Relaxed structures from a DFT study of these cases:
- a 2-atom Pt cluster on Si(100)-(2×1), with one H on each dimer atom
- a single Pt adatom on Si(100)-(2×1), with one H on each dimer atom
- a 3-atom Pt cluster on Si(100)-(2×1), with one H on each dimer atom

They can include metastable forms and reference structures, such as a clean host or a free molecule. Learned potentials proposed many of the starting structures, and made any amorphous part.

A slab (H24Pt3Si56), relaxed in rev-vdW-DF2 with the first 32 atoms held:
83
Lattice="10.8715 0 0 0 10.8715 0 0 0 28.8" pbc="T T F"
H 0.804 0.807 2.006
H 6.238 0.805 2
H 1.911 1.913 2.006
H 7.349 1.916 2
H 3.522 3.525 2.006
H 8.956 3.523 2
H 4.629 4.631 2.006
H 10.066 4.633 2
H 0.802 6.241 2
H 6.24 6.243 2.006
H 7.347 7.349 2.006
H 1.913 7.351 2
H 3.52 8.959 2
H 8.958 8.961 2.006
H 4.631 10.069 2
H 10.064 10.067 2.006
Si -0.001 0.001 2.928
Si 5.434 0.001 2.928
Si 2.716 2.719 2.928
Si 8.152 2.719 2.928
Si -0.001 5.437 2.928
Si 5.434 5.437 2.928
Si 2.716 8.155 2.928
Si 8.152 8.155 2.928
Si 4.076 1.36 4.287
Si 9.511 1.36 4.287
Si 1.358 4.078 4.287
Si 6.793 4.078 4.287
Si 4.076 6.796 4.287
Si 9.511 6.796 4.287
Si 1.358 9.514 4.287
Si 6.793 9.514 4.287
Si 0.006 8.139 5.647
Si 2.731 10.87 5.649
Si 8.14 0.009 5.652
Si 5.458 2.708 5.66
Si 10.851 2.739 5.654
Si 8.157 5.416 5.659
Si 2.718 5.455 5.657
Si 5.415 8.161 5.65
Si 1.375 1.388 6.963
Si 4.11 4.1 6.984
Si 6.777 6.782 6.977
Si 9.496 9.495 6.97
Si 6.794 1.346 7.072
Si 9.503 4.08 7.082
Si 1.356 6.797 7.053
Si 4.07 9.511 7.051
Si 0.002 0.008 8.256
Si 2.753 2.754 8.305
Si 8.141 8.109 8.312
Si 0.003 5.444 8.449
Si 5.417 5.471 8.391
Si 2.676 8.194 8.439
Si 5.441 10.843 8.448
Si 8.168 2.674 8.49
Si 4.066 1.415 9.719
Si 1.404 4.033 9.746
Si 1.288 9.611 9.749
Si 9.6 1.274 9.767
Si 6.827 4.177 9.789
Si 4.044 6.804 9.761
Si 9.449 6.804 9.765
Si 6.861 9.453 9.754
Si 2.242 0.53 10.981
Si 0.511 2.231 10.987
Pt 5.445 2.754 11.014
Si 10.373 8.641 10.97
Si 8.66 10.358 10.99
Si 2.745 5.397 11.123
Si 5.521 8.049 11.097
Pt 8.358 5.298 11.182
H 1.835 6.253 11.967
H 4.745 8.891 12.078
H 2.597 0.131 12.385
H 0.125 2.61 12.39
Si 6.891 6.583 12.415
H 10.771 8.304 12.379
H 8.276 10.749 12.39
Si 4.128 4.089 12.51
H 8.091 4.109 12.559
Pt 6.373 4.426 12.907
H 3.207 3.124 13.224
